Relaxed structures from a DFT study of the aqueous cleavage of the Si-H bond of Si(SiH3)3-H (a cluster model of silicon) by HO2⁻ (keeping its O-O bond); 3 further explicit waters

They can include metastable forms and fragments. Learned potentials proposed many of the starting structures.

The reactants' complex (17 H, 5 O and 4 Si atoms, charge -1, singlet), relaxed in B3LYP-D4 in a continuum of water:
26
pbc="F F F"
Si -0.199 -1.434 -1.845
Si 1.326 -1.682 -0.078
Si 2.802 0.13 0.009
Si 0.214 -1.966 1.961
H 2.115 -2.919 -0.379
O -0.113 0.793 0.683
O 0.167 1.696 1.801
O -2.956 1.993 -1.478
O -2.688 0.575 0.927
O -0.197 2.42 -1.327
H -0.446 -2.75 -2.497
H 0.33 -0.511 -2.886
H -1.507 -0.908 -1.383
H 2.783 0.796 1.34
H 2.509 1.143 -1.036
H 4.209 -0.321 -0.206
H 0.506 -3.316 2.529
H -1.261 -1.886 1.803
H 0.652 -0.974 2.976
H 1.043 1.397 2.099
H -2.993 1.455 -0.655
H -1.994 2.189 -1.561
H -1.672 0.609 0.848
H -2.907 -0.368 0.916
H -0.112 1.766 -0.545
H 0.39 2.072 -2.013

The products' complex (17 H, 5 O and 4 Si atoms, charge -1, singlet), relaxed in B3LYP-D4 in a continuum of water:
26
pbc="F F F"
Si 1.778 -2.459 1.091
Si 1.078 -0.718 -0.331
Si 2.797 0.873 -0.553
Si 0.467 -1.584 -2.431
H -2.811 -2.572 0.446
O -0.254 -0.049 0.443
O -0.683 1.009 -0.508
O -2.779 2.777 1.967
O -0.172 3.115 0.938
O -3.249 0.876 -0.06
H 2.133 -1.954 2.445
H 0.725 -3.499 1.244
H 2.984 -3.102 0.504
H 2.963 1.633 0.716
H 2.537 1.842 -1.649
H 4.081 0.181 -0.85
H 0.432 -0.54 -3.488
H 1.446 -2.624 -2.853
H -0.876 -2.219 -2.351
H 0.545 2.865 1.539
H -1.849 2.968 1.71
H -3.05 2.088 1.32
H -2.238 -2.071 0.409
H -0.327 2.296 0.355
H -2.258 0.901 -0.28
H -3.418 -0.033 0.228

An intermediate (17 H, 5 O and 4 Si atoms, charge -1, singlet), relaxed in B3LYP-D4 in a continuum of water:
26
pbc="F F F"
Si 0.311 -2.924 -0.546
Si 0.762 -1.028 0.753
Si 2.251 0.613 -0.034
Si -0.202 -0.799 2.874
H 1.991 -1.777 1.398
O -0.686 0.022 -0.13
O -2.01 -0.551 0.069
O -0.986 2.56 0.713
O -1.07 3.319 -2.007
O -0.655 0.62 -2.762
H 1.49 -3.241 -1.403
H -0.864 -2.829 -1.464
H 0.085 -4.123 0.314
H 3.28 -0.04 -0.895
H 2.984 1.197 1.127
H 1.701 1.755 -0.815
H 0.783 -0.16 3.796
H -0.504 -2.138 3.463
H -1.453 0.005 2.965
H -2.122 -1.109 -0.722
H -0.89 1.603 0.455
H -1.838 2.613 1.17
H -0.915 2.422 -2.377
H -1.071 3.163 -1.037
H -0.614 0.357 -1.804
H 0.24 0.469 -3.101
